Relaxed surfaces of CdS (P63mc)

Miller indices refer to the conventional cell with roughly a = 4.2 Å, c = 6.7 Å. A slab's termination, or an adsorbate's site, needn't be the most stable one. Unless it was free, the lattice is the bulk crystal's, which may come from another functional.

A (10-10) slab with H added as an adsorbate (8 Cd, 1 H and 8 S atoms, net moment 0.5 μB), relaxed in RPBE with the first 8 atoms held:
17
Lattice="4.2547 6.9186 0 -4.2547 6.9186 0 0 0 19.293" pbc="T T F"
S -2.127 9.484 5.721
S 2.127 9.484 5.721
Cd -2.127 7.163 6.551
Cd 2.127 7.163 6.551
Cd 0 3.335 6.907
Cd 0 10.253 6.907
S 0 5.964 7.287
S 0 12.883 7.287
S -0.016 2.515 9.529
S 0.019 9.434 9.53
Cd 0.144 6.869 9.786
Cd 4.111 6.87 9.786
Cd 2.129 3.651 10.233
S -2.126 5.919 10.826
Cd 2.129 10.073 10.991
S 2.129 5.989 11.112
H -2.125 6.381 12.097

A (11-20) slab with H added as an adsorbate (8 Cd, 1 H and 8 S atoms, net moment 0.1 μB), relaxed in RPBE with the first 8 atoms held:
17
Lattice="6.9186 0 0 0 7.3694 0 0 0 20.7621" pbc="T T F"
S 6.021 2.367 5.804
S 2.562 5.003 5.804
Cd 3.645 2.83 6.413
Cd 0.186 4.539 6.413
Cd 6.824 1.199 7.931
Cd 3.365 6.17 7.931
S 2.534 1.268 8.112
S 5.993 6.101 8.112
S 5.963 2.426 10.147
Cd 0.034 4.82 10.166
S 2.59 4.946 10.181
Cd 3.32 2.435 10.369
Cd 0.295 1.088 11.861
S 5.946 6.213 12.247
Cd 3.07 6.195 12.501
S 2.603 1.414 12.614
H 6.649 5.703 13.287

A (11-20) slab with H added as an adsorbate (8 Cd, 1 H and 8 S atoms, net moment 0.8 μB), relaxed in RPBE with the first 8 atoms held:
17
Lattice="6.9186 0 0 0 7.3694 0 0 0 20.7621" pbc="T T F"
S 6.021 2.367 5.804
S 2.562 5.003 5.804
Cd 3.645 2.83 6.413
Cd 0.186 4.539 6.413
Cd 6.824 1.199 7.931
Cd 3.365 6.17 7.931
S 2.534 1.268 8.112
S 5.993 6.101 8.112
S 5.965 2.433 10.135
Cd 0.047 4.822 10.163
S 2.595 4.948 10.184
Cd 3.323 2.439 10.367
Cd 0.296 1.083 11.838
S 5.945 6.218 12.217
S 2.602 1.385 12.584
Cd 3.063 6.148 12.578
H 6.662 5.72 13.254

A (11-20) slab with H added as an adsorbate (8 Cd, 1 H and 8 S atoms, net moment 0.8 μB), relaxed in RPBE with the first 8 atoms held:
17
Lattice="6.9186 0 0 0 7.3694 0 0 0 20.7621" pbc="T T F"
S 6.021 2.367 5.804
S 2.562 5.003 5.804
Cd 3.645 2.83 6.413
Cd 0.186 4.539 6.413
Cd 6.824 1.199 7.931
Cd 3.365 6.17 7.931
S 2.534 1.268 8.112
S 5.993 6.101 8.112
S 6.004 2.375 10.216
S 2.672 4.899 10.213
Cd 6.912 4.906 10.304
Cd 3.385 2.369 10.363
Cd 0.07 0.502 11.745
Cd 3.518 6.418 12.026
S 2.392 1.244 12.431
H 6.116 5.433 13.402
S 5.507 6.623 13.622

A (11-20) slab (8 Cd and 8 S atoms), relaxed in RPBE with the first 8 atoms held:
16
Lattice="6.9186 0 0 0 7.3694 0 0 0 20.7621" pbc="T T F"
S 6.021 2.367 5.804
S 2.562 5.003 5.804
Cd 3.645 2.83 6.413
Cd 0.186 4.539 6.413
Cd 6.824 1.199 7.931
Cd 3.365 6.17 7.931
S 2.534 1.268 8.112
S 5.993 6.101 8.112
S 5.993 2.422 10.148
S 2.535 4.955 10.149
Cd 3.366 2.488 10.329
Cd 6.826 4.891 10.332
Cd 0.185 0.861 11.846
Cd 3.651 6.524 11.839
S 2.562 1.322 12.455
S 6.022 6.058 12.457

A (21-30) slab with H added as an adsorbate (12 Cd, 1 H and 12 S atoms), relaxed in RPBE with the first 12 atoms held:
25
Lattice="6.9186 0 0 0 11.257 0 0 0 21.8077" pbc="T T F"
S 2.57 8.916 5.782
S 6.024 6.344 6.311
Cd 0.211 8.581 6.496
Cd 3.645 6.912 6.812
S 2.558 1.696 7.123
Cd 3.326 10.564 7.595
Cd 0.217 1.428 7.874
S 5.97 10.424 7.874
Cd 6.822 5.584 8.616
S 2.534 5.664 8.751
Cd 3.371 3.198 9.003
S 5.984 3.194 9.283
S 2.56 9.676 10.036
Cd 0.002 9.504 10.154
S 5.974 7.159 10.601
Cd 3.323 7.289 10.679
S 2.555 2.524 11.481
Cd 6.891 2.573 11.685
S 5.96 0.05 11.895
Cd 3.154 0.001 12.075
Cd 0.217 6.022 12.589
Cd 3.662 4.375 12.849
S 2.585 6.635 13.051
H 6.461 10.902 13.087
S 6.026 4.014 13.594

A (21-30) slab with H added as an adsorbate (12 Cd, 1 H and 12 S atoms, net moment 0.7 μB), relaxed in RPBE with the first 12 atoms held:
25
Lattice="6.9186 0 0 0 11.257 0 0 0 21.8077" pbc="T T F"
S 2.57 8.916 5.782
S 6.024 6.344 6.311
Cd 0.211 8.581 6.496
Cd 3.645 6.912 6.812
S 2.558 1.696 7.123
Cd 3.326 10.564 7.595
Cd 0.217 1.428 7.874
S 5.97 10.424 7.874
Cd 6.822 5.584 8.616
S 2.534 5.664 8.751
Cd 3.371 3.198 9.003
S 5.984 3.194 9.283
S 2.545 9.67 10.051
Cd 6.84 9.63 10.341
S 5.95 7.147 10.601
Cd 3.322 7.242 10.72
Cd 3.775 0.128 11.442
S 2.662 2.438 11.501
Cd 6.914 2.376 11.625
S 6.124 11.253 12.203
Cd 0.064 5.638 12.45
Cd 3.538 4.286 12.98
S 2.381 6.494 12.987
S 5.59 4.568 14.476
H 5.102 5.715 15.019

A (21-30) slab (12 Cd and 12 S atoms), relaxed in RPBE with the first 12 atoms held:
24
Lattice="6.9186 0 0 0 11.257 0 0 0 21.8077" pbc="T T F"
S 2.57 8.916 5.782
S 6.024 6.344 6.311
Cd 0.211 8.581 6.496
Cd 3.645 6.912 6.812
S 2.558 1.696 7.123
Cd 3.326 10.564 7.595
Cd 0.217 1.428 7.874
S 5.97 10.424 7.874
Cd 6.822 5.584 8.616
S 2.534 5.664 8.751
Cd 3.371 3.198 9.003
S 5.984 3.194 9.283
S 2.521 9.673 10.023
Cd 6.825 9.667 10.301
S 5.988 7.201 10.554
Cd 3.356 7.284 10.692
Cd 3.677 0.182 11.429
S 2.506 2.439 11.431
Cd 6.778 2.302 11.709
S 6.014 11.17 12.179
Cd 0.173 5.956 12.498
Cd 3.662 4.283 12.805
S 2.557 6.519 12.993
S 6.021 3.948 13.522

A (10-14) slab (28 Cd and 28 S atoms), relaxed in r2SCAN+rVV10 with the first 24 atoms held:
56
Lattice="4.1448 0 0 0 31.7171 0 0 0 24.5405" pbc="T T F"
S 0 9.697 10.238
S 0 25.555 10.238
Cd 2.072 11.131 10.48
Cd 2.072 26.99 10.48
Cd 0 2.119 10.988
Cd 0 17.977 10.988
S 0 15.459 11.254
S 0 31.318 11.254
S 2.072 6.447 11.762
S 2.072 22.305 11.762
Cd 0 7.882 12.004
Cd 0 23.74 12.004
Cd 2.072 14.728 12.512
Cd 2.072 30.586 12.512
S 2.072 12.209 12.778
S 2.072 28.068 12.778
S 0 3.197 13.286
S 0 19.055 13.286
Cd 2.072 4.632 13.528
Cd 2.072 20.49 13.528
Cd 0 11.478 14.036
Cd 0 27.336 14.036
S 0 8.959 14.302
S 0 24.818 14.302
S 4.144 0.056 7.101
S 4.144 15.914 7.101
Cd 2.071 1.043 7.868
S 0.004 5.759 7.942
Cd 2.071 16.902 7.868
S 0.004 21.617 7.942
S 2.073 12.734 8.642
S 2.073 28.592 8.642
Cd 0.003 7.938 8.699
Cd 0.003 23.796 8.699
Cd 0.001 14.121 8.939
Cd 0.001 29.979 8.939
Cd 2.077 5.237 9.416
Cd 2.077 21.096 9.416
S 2.071 2.776 9.713
S 2.071 18.634 9.713
S 2.086 15.828 14.814
S 2.086 31.686 14.814
Cd 2.198 7.756 15.113
Cd 2.198 23.615 15.113
Cd 0.015 1.4 15.161
Cd 0.015 17.258 15.161
S 1.199 5.676 15.717
S 1.199 21.534 15.717
Cd 2.078 13.655 16.026
Cd 2.078 29.514 16.026
S 0.006 12.381 16.398
S 0.006 28.24 16.398
Cd 2.176 3.747 16.942
Cd 2.176 19.606 16.942
S 0.046 2.481 17.427
S 0.046 18.339 17.427
